Relaxed surfaces of Pd4Pb (R-3m)

Miller indices refer to the conventional cell with roughly a = 5.7 Å, c = 35.0 Å. A slab's termination, or an adsorbate's site, needn't be the most stable one. Unless it was free, the lattice is the bulk crystal's, which may come from another functional.

A (0001) slab (4 Pb and 16 Pd atoms), relaxed in r2SCAN with the first 4 atoms held:
20
Lattice="5.7109 0 0 -2.8555 4.9458 0 0 0 23.7444" pbc="T T F"
Pd 1.439 0.831 11.806
Pd 4.272 0.831 11.806
Pb 0 3.297 11.79
Pd 2.855 3.284 11.806
Pb 0 0 7.094
Pd 2.855 0.002 7.293
Pd 1.429 2.472 7.293
Pd 4.281 2.472 7.293
Pd 0 1.628 9.515
Pd 2.855 1.649 9.536
Pd -1.446 4.132 9.515
Pd 1.446 4.132 9.515
Pb 0 0 14.12
Pd 2.855 0.01 14.15
Pd 1.437 2.468 14.15
Pd 4.274 2.468 14.15
Pd 0 1.665 16.433
Pd -1.414 4.114 16.433
Pd 1.414 4.114 16.433
Pb 2.855 1.649 16.608

A (0001) slab (4 Pb and 16 Pd atoms), relaxed in r2SCAN:
20
Lattice="5.7109 0 0 -2.8555 4.9458 0 0 0 23.7367" pbc="T T F"
Pb 0 0 7.152
Pd -1.414 2.481 7.295
Pd 1.414 2.481 7.295
Pd 0 4.93 7.295
Pb 2.855 1.649 9.594
Pd 0 1.653 9.582
Pd -1.424 4.119 9.582
Pd 1.424 4.119 9.582
Pd 1.428 0.824 11.868
Pd 4.283 0.824 11.868
Pd 0 3.297 11.868
Pd 2.855 3.297 11.868
Pb 0 0 14.143
Pd -1.424 2.475 14.155
Pd 1.424 2.475 14.155
Pd 0 4.941 14.155
Pd 0 1.664 16.441
Pd -1.414 4.114 16.441
Pd 1.414 4.114 16.441
Pb 2.855 1.649 16.585

A (20-25) slab (20 Pb and 80 Pd atoms), relaxed in r2SCAN:
100
Lattice="5.7109 0 0 -2.8555 24.7505 0 0 0 23.7954" pbc="T T F"
Pb 2.855 4.99 7.137
Pb 2.855 14.802 7.096
Pb 0 19.85 7.119
Pb 2.855 24.731 7.142
Pd 2.855 -0.001 7.341
Pd 1.447 2.472 7.304
Pd 4.264 2.472 7.304
Pd 0 5 7.295
Pd 1.4 7.469 7.328
Pd 4.311 7.469 7.328
Pd 1.435 12.307 7.288
Pd 4.276 12.307 7.288
Pd 0 14.831 7.258
Pd -1.412 17.312 7.258
Pd 1.412 17.312 7.258
Pd 2.855 19.855 7.302
Pd 0 9.912 7.416
Pd 2.855 9.922 7.351
Pd -1.416 22.304 7.365
Pd 1.416 22.304 7.365
Pb 0 13.149 9.542
Pd 2.855 13.185 9.549
Pd -1.438 15.661 9.526
Pd 1.438 15.661 9.526
Pd 0 18.168 9.528
Pb 2.855 18.169 9.545
Pd 1.428 0.778 9.574
Pd 4.283 0.778 9.574
Pb 0 3.27 9.575
Pd 2.855 3.306 9.589
Pd 1.438 5.769 9.579
Pd 4.273 5.769 9.579
Pb 2.855 8.293 9.584
Pd -1.398 20.655 9.581
Pd 1.398 20.655 9.581
Pd 0 23.109 9.635
Pd 2.855 23.12 9.595
Pd 0 8.265 9.653
Pd 1.436 10.733 9.654
Pd 4.275 10.733 9.654
Pd -1.446 13.992 11.837
Pd 1.446 13.992 11.837
Pd 0 1.637 11.894
Pb 2.855 1.608 11.907
Pd 1.426 4.128 11.916
Pd 4.285 4.128 11.916
Pb 0 6.627 11.931
Pd 2.855 6.61 11.919
Pd 0 11.552 11.898
Pd 2.855 11.552 11.898
Pb 0 16.476 11.864
Pd 2.855 16.494 11.876
Pd -1.426 18.975 11.88
Pd 1.426 18.975 11.88
Pd 0 21.467 11.901
Pb 2.855 21.496 11.889
Pd -1.428 23.927 11.898
Pd 1.428 23.927 11.898
Pd 1.446 9.111 11.958
Pd 4.265 9.111 11.958
Pd 1.436 12.37 14.141
Pd 4.275 12.37 14.141
Pd 0 14.839 14.143
Pd 1.398 2.448 14.215
Pd 4.313 2.448 14.215
Pd 2.855 9.918 14.247
Pb 2.855 14.811 14.211
Pd -1.438 17.334 14.217
Pd 1.438 17.334 14.217
Pb 0 19.833 14.22
Pd 2.855 19.797 14.206
Pd -1.428 22.325 14.222
Pd 1.428 22.325 14.222
Pd 0 24.734 14.2
Pd 2.855 24.745 14.16
Pd 0 4.935 14.267
Pb 2.855 4.934 14.25
Pd 1.438 7.442 14.269
Pd 4.273 7.442 14.269
Pb 0 9.954 14.254
Pd 1.416 0.799 16.431
Pd 4.295 0.799 16.431
Pd 0 13.191 16.379
Pd 2.855 13.182 16.444
Pd 2.855 3.248 16.493
Pd 1.412 5.792 16.538
Pd 4.299 5.792 16.538
Pd 0 8.273 16.537
Pd 1.435 10.796 16.507
Pd 4.276 10.796 16.507
Pd -1.4 15.634 16.467
Pd 1.4 15.634 16.467
Pd 0 18.104 16.501
Pd -1.447 20.632 16.492
Pd 1.447 20.632 16.492
Pd 2.855 23.104 16.455
Pb 0 3.253 16.677
Pb 2.855 8.301 16.699
Pb 2.855 18.113 16.659
Pb 0 23.123 16.653

A (10-11) slab (12 Pb and 48 Pd atoms), relaxed in r2SCAN with the first 24 atoms held:
60
Lattice="5.7109 0 0 -2.8555 11.7847 0 0 0 28.6145" pbc="T T F"
Pd 1.428 0.346 11.61
Pd 4.283 0.346 11.61
Pb 0 2.721 12.107
Pd 2.855 2.739 12.118
Pd 1.426 5.189 12.59
Pd 4.285 5.189 12.59
Pd 0 7.633 13.076
Pb 2.855 7.649 13.076
Pd -1.416 10.087 13.571
Pd 1.416 10.087 13.571
Pd 0 0.692 14.059
Pd 2.855 0.692 14.059
Pd 1.439 3.082 14.547
Pd 4.272 3.082 14.547
Pb 0 5.519 15.042
Pd 2.855 5.535 15.041
Pd -1.429 7.979 15.527
Pd 1.429 7.979 15.527
Pd 0 10.43 16
Pb 2.855 10.447 16.01
Pd 1.428 1.038 16.507
Pd 4.283 1.038 16.507
Pd 0 3.43 17.015
Pb 2.855 3.413 17.004
Pb 2.854 2.081 7.244
Pd -0.001 2.158 7.396
Pd 1.423 4.526 7.77
Pd 4.286 4.526 7.771
Pb -0.001 7.012 8.054
Pd 2.855 6.966 8.224
Pd -1.457 9.375 8.712
Pd 1.455 9.376 8.712
Pd 2.854 0 9.115
Pd 2.856 11.742 9.166
Pd 1.427 2.351 9.683
Pd 4.282 2.35 9.684
Pd -0.001 4.835 10.15
Pb 2.855 4.818 10.159
Pd -1.414 7.275 10.609
Pd 1.413 7.274 10.61
Pd 2.856 9.723 11.127
Pb 0 9.753 11.101
Pd 1.444 5.862 17.519
Pd 4.268 5.861 17.518
Pb 0 8.33 17.967
Pd 2.856 8.295 17.967
Pd -1.421 10.765 18.46
Pd 1.421 10.765 18.461
Pd 0 1.379 18.846
Pd 2.855 1.365 18.869
Pd 1.406 3.764 19.483
Pd 4.306 3.763 19.482
Pd 0 6.172 19.892
Pb 2.856 6.124 20.09
Pd -1.448 8.618 20.361
Pd 1.448 8.618 20.361
Pd 2.856 11.02 20.785
Pb 0 10.989 21.033
Pd 1.409 1.573 21.145
Pd 4.301 1.573 21.145

A (10-14) slab (12 Pb and 48 Pd atoms), relaxed in r2SCAN with the first 24 atoms held:
60
Lattice="5.7109 0 0 0 13.4032 0 0 0 26.8852" pbc="T T F"
Pd 1.429 3.65 11.064
Pd 4.282 3.65 11.064
Pd 0 1.196 11.519
Pb 2.855 1.176 11.516
Pd 1.428 12.187 11.921
Pd 4.283 12.187 11.921
Pb 0 9.794 12.326
Pd 2.855 9.774 12.323
Pd 1.426 7.32 12.778
Pd 4.285 7.32 12.778
Pd 0 4.867 13.219
Pb 2.855 4.853 13.225
Pd 1.416 2.403 13.655
Pd 4.295 2.403 13.655
Pd 0 0 14.074
Pd 2.855 0 14.074
Pd 1.416 11 14.493
Pd 4.295 11 14.493
Pd 0 8.536 14.929
Pb 2.855 8.55 14.923
Pd 1.426 6.083 15.369
Pd 4.285 6.083 15.369
Pb 0 3.609 15.822
Pd 2.855 3.629 15.825
Pb 0 12.076 7.201
Pd 2.855 12.091 7.36
Pd 1.439 9.737 7.768
Pd 4.272 9.737 7.768
Pb 2.855 7.292 7.924
Pd 0 7.355 8.115
Pd 1.445 4.884 8.519
Pd 4.266 4.884 8.519
Pb 0 2.449 8.812
Pd 2.855 2.461 8.955
Pd 1.41 0.017 9.306
Pd 4.301 0.017 9.306
Pd 0 11.009 9.802
Pd 2.855 11.012 9.851
Pd 1.456 8.554 10.221
Pd 4.255 8.554 10.221
Pb 0 6.11 10.633
Pd 2.855 6.109 10.61
Pd 1.418 1.199 16.166
Pd 4.293 1.199 16.166
Pd 0 12.188 16.64
Pb 2.855 12.234 16.616
Pd 1.417 9.753 17.033
Pd 4.294 9.753 17.033
Pd 2.855 7.259 17.576
Pb 0 7.192 17.69
Pd 1.461 4.8 17.924
Pd 4.249 4.8 17.924
Pd 0 2.418 18.306
Pd 2.855 2.394 18.265
Pd 1.419 0.097 18.73
Pd 4.292 0.097 18.73
Pd 2.855 11.109 19.127
Pb 0 11.131 19.328
Pd 1.462 8.743 19.51
Pd 4.249 8.743 19.51
